Relaxed structures: LuCu6O8

In LuCu6O8, one O atom in 16 was replaced by N or Se. All runs used one cell of 30 atoms, in which the atoms and the lattice relaxed.

LuCu6O8 (I4/mmm), relaxed in r2SCAN (our DFT code):
{"group": "I4/mmm", "cell": {"a": 6.487, "c": 9.173}, "sites": [["Cu", "4c", 0, 0.5, 0], ["Cu", "8f", 0.25, 0.25, 0.25], ["Lu", "2a", 0, 0, 0], ["O", "16n", 0, 0.2873, 0.1437]]}

LuCu6O8 (I4/mmm), relaxed in PBEsol (our DFT code):
{"group": "I4/mmm", "cell": {"a": 6.474, "c": 9.154}, "sites": [["Cu", "4c", 0, 0.5, 0], ["Cu", "8f", 0.25, 0.25, 0.25], ["Lu", "2a", 0, 0, 0], ["O", "16n", 0, 0.2868, 0.1434]]}

LuCu6O8 (I4/mmm), relaxed in BEEF-vdW (VASP):
{"group": "I4/mmm", "cell": {"a": 6.628, "c": 9.364}, "sites": [["Cu", "4c", 0, 0.5, 0], ["Cu", "8f", 0.25, 0.25, 0.25], ["Lu", "2a", 0, 0, 0], ["O", "16n", 0, 0.2852, 0.1426]]}

LuCu6O8 (started in I4/mmm), relaxed in HSE06 (our DFT code):
{"group": "Fm-3m", "cell": {"a": 9.199}, "sites": [["Cu", "24d", 0, 0.25, 0.25], ["Lu", "4a", 0, 0, 0], ["O", "32f", 0.1439, 0.1439, 0.1439]]}

N substituting for O in LuCu6O8 (I4/mmm), 1 in 16, relaxed in r2SCAN (our DFT code):
30
Lattice="-4.5774 0 4.5774 -4.5916 -0.0166 -4.5916 -0.0166 -9.1685 -0.0166" pbc="T T T"
O -5.896 -7.864 -3.279
N -3.303 -7.87 -3.303
O -3.275 -1.309 -3.275
Cu -6.882 -9.178 -2.304
Cu -2.325 -9.128 -2.325
Cu -4.557 -6.895 -2.313
Cu -6.884 -4.614 -2.307
Cu -2.313 -4.589 -2.313
Cu -4.595 -2.299 -2.304
O -7.856 -7.864 -1.319
O -1.341 -7.862 -1.341
O -5.9 -5.923 -1.323
O -3.279 -5.917 -1.336
O -5.915 -3.282 -1.338
O -3.283 -3.274 -1.328
O -1.337 -1.317 -1.337
Cu -6.891 -6.895 0.021
Cu -2.3 -6.882 -0.006
Lu -4.597 -4.59 -0.02
Cu -6.881 -2.299 -0.018
Cu -2.306 -2.297 -0.014
Lu -0.02 -0.027 -0.02
O -5.914 -5.917 1.298
O -3.27 -5.903 1.307
O -5.906 -3.274 1.295
O -3.268 -3.282 1.31
O -1.328 -1.321 1.305
Cu -4.583 -6.882 2.278
Cu -4.591 -2.297 2.272
O -3.272 -1.321 3.249

N substituting for O in LuCu6O8 (I4/mmm), 1 in 16, relaxed in PBEsol (our DFT code):
30
Lattice="-4.5671 0 4.5671 -4.5836 -0.0201 -4.5836 -0.0201 -9.151 -0.0201" pbc="T T T"
O -5.885 -7.856 -3.279
N -3.302 -7.856 -3.302
O -3.273 -1.307 -3.273
Cu -6.874 -9.165 -2.307
Cu -2.326 -9.109 -2.326
Cu -4.548 -6.884 -2.312
Cu -6.872 -4.61 -2.304
Cu -2.309 -4.581 -2.309
Cu -4.588 -2.298 -2.303
O -7.847 -7.856 -1.318
O -1.339 -7.846 -1.339
O -5.888 -5.915 -1.321
O -3.274 -5.904 -1.333
O -5.903 -3.282 -1.336
O -3.279 -3.27 -1.326
O -1.334 -1.311 -1.334
Cu -6.879 -6.884 0.019
Cu -2.296 -6.869 -0.008
Lu -4.59 -4.583 -0.023
Cu -6.871 -2.298 -0.021
Cu -2.303 -2.294 -0.016
Lu -0.022 -0.031 -0.022
O -5.9 -5.904 1.293
O -3.266 -5.891 1.301
O -5.893 -3.27 1.288
O -3.265 -3.279 1.302
O -1.325 -1.318 1.299
Cu -4.575 -6.869 2.271
Cu -4.583 -2.294 2.264
O -3.268 -1.318 3.242

N substituting for O in LuCu6O8 (I4/mmm), 1 in 16, relaxed in BEEF-vdW (VASP):
30
Lattice="-4.6761 0 4.6761 -4.6916 -0.0207 -4.6916 -0.0207 -9.3662 -0.0207" pbc="T T T"
O -6.011 -8.05 -3.364
N -3.383 -8.044 -3.383
O -3.359 -1.324 -3.359
Cu -7.034 -9.38 -2.357
Cu -2.381 -9.323 -2.381
Cu -4.657 -7.044 -2.367
Cu -7.035 -4.717 -2.359
Cu -2.364 -4.689 -2.364
Cu -4.696 -2.351 -2.357
O -1.365 -8.04 -1.365
O -3.36 -6.036 -1.358
O -6.036 -3.365 -1.359
O -1.356 -1.34 -1.356
O -8.04 -8.05 -1.335
O -6.022 -6.042 -1.346
O -3.365 -3.356 -1.35
Cu -7.043 -7.044 0.019
Cu -2.349 -7.03 -0.007
Lu -4.701 -4.692 -0.025
Cu -7.033 -2.351 -0.02
Cu -2.357 -2.35 -0.015
Lu -0.029 -0.037 -0.029
O -6.034 -6.036 1.317
O -3.352 -6.022 1.324
O -6.026 -3.356 1.311
O -3.352 -3.364 1.324
O -1.349 -1.342 1.322
Cu -4.683 -7.03 2.327
Cu -4.691 -2.35 2.319
O -3.354 -1.342 3.327

N substituting for O in LuCu6O8 (I4/mmm), 1 in 16, relaxed in HSE06 (our DFT code):
30
Lattice="-4.5885 0 4.5885 -4.6044 -0.0181 -4.6044 -0.0181 -9.192 -0.0181" pbc="T T T"
O -5.889 -7.875 -3.271
N -3.315 -7.89 -3.315
O -3.273 -1.289 -3.273
Cu -6.883 -9.202 -2.294
Cu -2.329 -9.152 -2.329
Cu -4.569 -6.914 -2.317
Cu -6.904 -4.632 -2.315
Cu -2.339 -4.602 -2.339
Cu -4.607 -2.301 -2.308
O -1.358 -7.901 -1.358
O -3.304 -5.946 -1.359
O -1.353 -1.316 -1.353
O -7.86 -7.875 -1.301
O -5.911 -5.951 -1.322
O -5.936 -3.289 -1.347
O -3.297 -3.282 -1.333
Cu -6.905 -6.914 0.019
Cu -2.31 -6.904 -0.007
Lu -4.608 -4.599 -0.019
Cu -6.897 -2.301 -0.018
Cu -2.318 -2.299 -0.017
Lu -0.022 -0.03 -0.022
O -5.948 -5.946 1.285
O -3.277 -5.913 1.312
O -5.922 -3.282 1.292
O -3.268 -3.291 1.321
O -1.334 -1.328 1.306
Cu -4.596 -6.904 2.278
Cu -4.605 -2.299 2.27
O -3.283 -1.328 3.254

Se substituting for O in LuCu6O8 (I4/mmm), 1 in 16, relaxed in r2SCAN (our DFT code):
30
Lattice="-4.6859 0 4.6859 -4.6499 0.0007 -4.6499 0.0008 -9.3608 0.0008" pbc="T T T"
O -6.01 -8.014 -3.285
O -3.349 -1.43 -3.349
Se -3.235 -8.005 -3.235
Cu -2.324 -4.661 -2.324
Cu -4.682 -2.34 -2.326
Cu -4.808 -6.86 -2.211
Cu -2.204 -0.292 -2.204
O -1.295 -8.08 -1.295
O -7.971 -8.014 -1.324
O -3.312 -5.976 -1.273
O -6.033 -5.777 -1.347
O -6.011 -3.251 -1.325
O -3.361 -3.34 -1.349
O -1.266 -1.623 -1.266
Cu -6.897 -6.86 -0.122
Lu -0.118 -0.183 -0.118
Cu -2.326 -7.01 0.038
Lu -4.662 -4.629 0.024
Cu -2.355 -2.411 0.035
Cu -7.012 -2.34 0.004
O -6.035 -3.34 1.325
O -3.355 -3.329 1.331
O -1.381 -1.327 1.345
O -5.959 -5.976 1.374
O -3.325 -5.988 1.36
Cu -2.348 -9.338 2.338
Cu -2.375 -4.579 2.311
Cu -4.65 -2.411 2.33
Cu -4.648 -7.01 2.359
O -3.341 -1.327 3.305

Se substituting for O in LuCu6O8 (I4/mmm), 1 in 16, relaxed in PBEsol (our DFT code):
30
Lattice="-4.6735 0 4.6735 -4.6355 -0.001 -4.6355 -0.0009 -9.3387 -0.0009" pbc="T T T"
O -5.968 -8.001 -3.279
O -3.34 -1.399 -3.34
Se -3.225 -7.984 -3.225
Cu -2.321 -4.656 -2.321
Cu -4.667 -2.33 -2.321
Cu -4.794 -6.842 -2.201
Cu -2.192 -0.291 -2.192
O -1.302 -8.058 -1.302
O -7.952 -8.001 -1.294
O -3.3 -5.97 -1.273
O -6.015 -5.757 -1.341
O -3.355 -3.341 -1.348
O -5.992 -3.243 -1.318
O -1.261 -1.625 -1.261
Cu -6.874 -6.842 -0.121
Lu -0.127 -0.187 -0.127
Cu -2.318 -6.998 0.039
Lu -4.65 -4.619 0.024
Cu -2.352 -2.409 0.034
Cu -6.994 -2.33 0.006
O -6.021 -3.341 1.319
O -3.351 -3.322 1.323
O -1.378 -1.322 1.338
O -5.947 -5.97 1.373
O -3.321 -5.978 1.352
Cu -2.34 -9.312 2.334
Cu -2.372 -4.566 2.302
Cu -4.64 -2.409 2.322
Cu -4.634 -6.998 2.356
O -3.335 -1.322 3.296

Se substituting for O in LuCu6O8 (I4/mmm), 1 in 16, relaxed in BEEF-vdW (VASP):
30
Lattice="-4.7838 0 4.7838 -4.7524 -0.0096 -4.7524 -0.0096 -9.5635 -0.0096" pbc="T T T"
O -6.118 -8.208 -3.377
O -3.428 -1.428 -3.428
Se -3.327 -8.175 -3.327
Cu -2.382 -4.772 -2.382
Cu -4.78 -2.393 -2.377
Cu -4.922 -7.009 -2.271
Cu -2.259 -0.288 -2.259
O -6.156 -5.9 -1.373
O -3.444 -3.434 -1.371
O -1.34 -8.284 -1.34
O -8.161 -8.208 -1.335
O -3.399 -6.113 -1.309
O -6.132 -3.334 -1.348
O -1.294 -1.638 -1.294
Cu -7.055 -7.009 -0.138
Lu -0.123 -0.2 -0.123
Cu -2.385 -7.172 0.028
Lu -4.766 -4.734 0.018
Cu -2.408 -2.467 0.029
Cu -7.161 -2.393 0.003
O -6.155 -3.434 1.34
O -3.439 -3.413 1.345
O -6.093 -6.113 1.385
O -3.414 -6.115 1.37
O -1.401 -1.353 1.358
Cu -2.403 -9.542 2.381
Cu -4.756 -7.172 2.399
Cu -2.428 -4.679 2.356
Cu -4.755 -2.467 2.375
O -3.425 -1.353 3.383
